ScAsS3 (R3c)

This crystal was modelled from ScBiS3 (R3c; itself a constructed crystal) by replacing Bi by As.

How was it computed?
Our DFT code relaxed the cell in r2SCAN, with our DFT code's soft PAW datasets, plane waves to 500 eV, Gaussian smearing of 0.02 eV. That geometry also served for the hybrid HSE06 (VASP). A copy was also relaxed with PBEsol (our DFT code).

Computing times, on virtual CPUs of a shared AMD EPYC server
Method | k-points | One run
r2SCAN (our DFT code) | 5×5×5 | 54 s on 1 CPU
PBEsol (our DFT code) | 5×5×5 | 37 s on 1 CPU
r2SCAN+D3(BJ)-ATM (our DFT code) | 5×5×5 | 39 s on 1 CPU
TASK (VASP) | 5×5×5 | not given
revPBE0 (VASP) | 3×3×3 | not given
HSE06 (VASP) | 3×3×3 | not given
One run is the wall time to compute the 10-atom cell from scratch, at fixed geometry with those k-points, plus any analysis of its bands, orbitals and charges, which differs between methods.

The formation energy's elemental references include the S8 molecule.

Where are the atoms?
The crystal is trigonal (R3c). Its primitive cell in extended XYZ format, in Å:
10
Lattice="-1.9217 3.3285 -6.3016 3.8434 0 -6.3016 -1.9217 -3.3285 -6.3016" pbc="T T T"
S 0.295 -1.905 -7.61
S 1.502 1.208 -7.61
S -1.797 0.697 -7.61
S 2.216 -1.424 -10.761
S -2.341 -1.208 -10.761
S 0.125 2.631 -10.761
Sc 0 0 -15.265
Sc 0 0 -5.813
As 0 0 -18.314
As 0 0 -8.862

What is known of its stability?
At 0 K, r2SCAN finds no imaginary vibration at the zone centre.

What does the calculation predict?
Band gap (eV): r2SCAN gives 1.90, HSE06 gives 2.59, PBEsol gives 1.50
Formation energy (eV/atom): r2SCAN gives −1.134, PBEsol gives −1.000
Volume per atom (Å³): r2SCAN gives 24.18, PBEsol gives 22.29
Mean static permittivity: r2SCAN gives 14.0, PBEsol gives 18.7
Bulk modulus (GPa): PBEsol gives 24
Harmonic-mean electron mass (m_e): r2SCAN gives 1.598, PBEsol gives 0.862

In r2SCAN the valence edge is mainly S p. revPBE0 typically makes a semiconductor's gap 0.6 eV too wide. The hybrid revPBE0 in the program VASP disagrees on the band gap, giving 3.36 eV.